Relaxed structures: LiPbTiH6

Biaxial strain was applied to LiPbTiH6 in the (001) plane. Positive strain is tensile. The atoms and the rest of the lattice relaxed, so that the only stress is the imposed one.

LiPbTiH6 (F-43m), -2% biaxial strain in the (001) plane, spin-polarized, relaxed in PBE:
{"group": "I-4m2", "cell": {"a": 5.181, "c": 7.58}, "sites": [["H", "4f", 0, 0.5, 0.007], ["H", "8h", 0.2485, 0.2515, 0.25], ["Li", "2d", 0, 0.5, 0.75], ["Pb", "2b", 0, 0, 0.5], ["Ti", "2c", 0, 0.5, 0.25]]}

LiPbTiH6 (F-43m), -1% biaxial strain in the (001) plane, spin-polarized, relaxed in PBE:
{"group": "I-4m2", "cell": {"a": 5.234, "c": 7.527}, "sites": [["H", "4f", 0, 0.5, 0.0057], ["H", "8h", 0.247, 0.253, 0.25], ["Li", "2d", 0, 0.5, 0.75], ["Pb", "2b", 0, 0, 0.5], ["Ti", "2c", 0, 0.5, 0.25]]}

LiPbTiH6 (F-43m), +1% biaxial strain in the (001) plane, spin-polarized, relaxed in PBE:
{"group": "I-4m2", "cell": {"a": 5.34, "c": 7.428}, "sites": [["H", "4f", 0, 0.5, 0.5033], ["H", "8h", 0.2439, 0.2561, 0.75], ["Li", "2c", 0, 0.5, 0.25], ["Pb", "2b", 0, 0, 0.5], ["Ti", "2d", 0, 0.5, 0.75]]}

LiPbTiH6 (F-43m), +2% biaxial strain in the (001) plane, spin-polarized, relaxed in PBE:
{"group": "I-4m2", "cell": {"a": 5.393, "c": 7.382}, "sites": [["H", "4f", 0, 0.5, 0.5022], ["H", "8h", 0.2424, 0.2576, 0.75], ["Li", "2c", 0, 0.5, 0.25], ["Pb", "2b", 0, 0, 0.5], ["Ti", "2d", 0, 0.5, 0.75]]}

LiPbTiH6 (F-43m), +2% biaxial strain in the (001) plane, other dimensions held, spin-polarized, relaxed in PBE:
{"group": "I-4m2", "cell": {"a": 5.393, "c": 7.476}, "sites": [["H", "4f", 0, 0.5, 0.5042], ["H", "8h", 0.2425, 0.2575, 0.75], ["Li", "2c", 0, 0.5, 0.25], ["Pb", "2b", 0, 0, 0.5], ["Ti", "2d", 0, 0.5, 0.75]]}
